Relaxed structures from a DFT study of a 3-layer stack of MoS2 in AbA BcB CaC stacking; sites lettered from the bottom, anions in capitals

They can include metastable forms, forms that only their symmetry keeps from distorting, and reference structures, such as a clean host or a free molecule. Many lattices were held, and may come from another functional.

A free-standing sheet (3 Mo and 6 S atoms), relaxed in optB86b-vdW:
9
Lattice="2.7376 -1.5805 0 2.7376 1.5805 0 0 0 30" pbc="T T F"
S 0 0 7.245
Mo 1.825 0 8.816
S 0 0 10.389
S 1.825 0 13.428
Mo 3.65 0 14.999
S 1.825 0 16.572
S 3.65 0 19.612
Mo 0 0 21.184
S 3.65 0 22.755
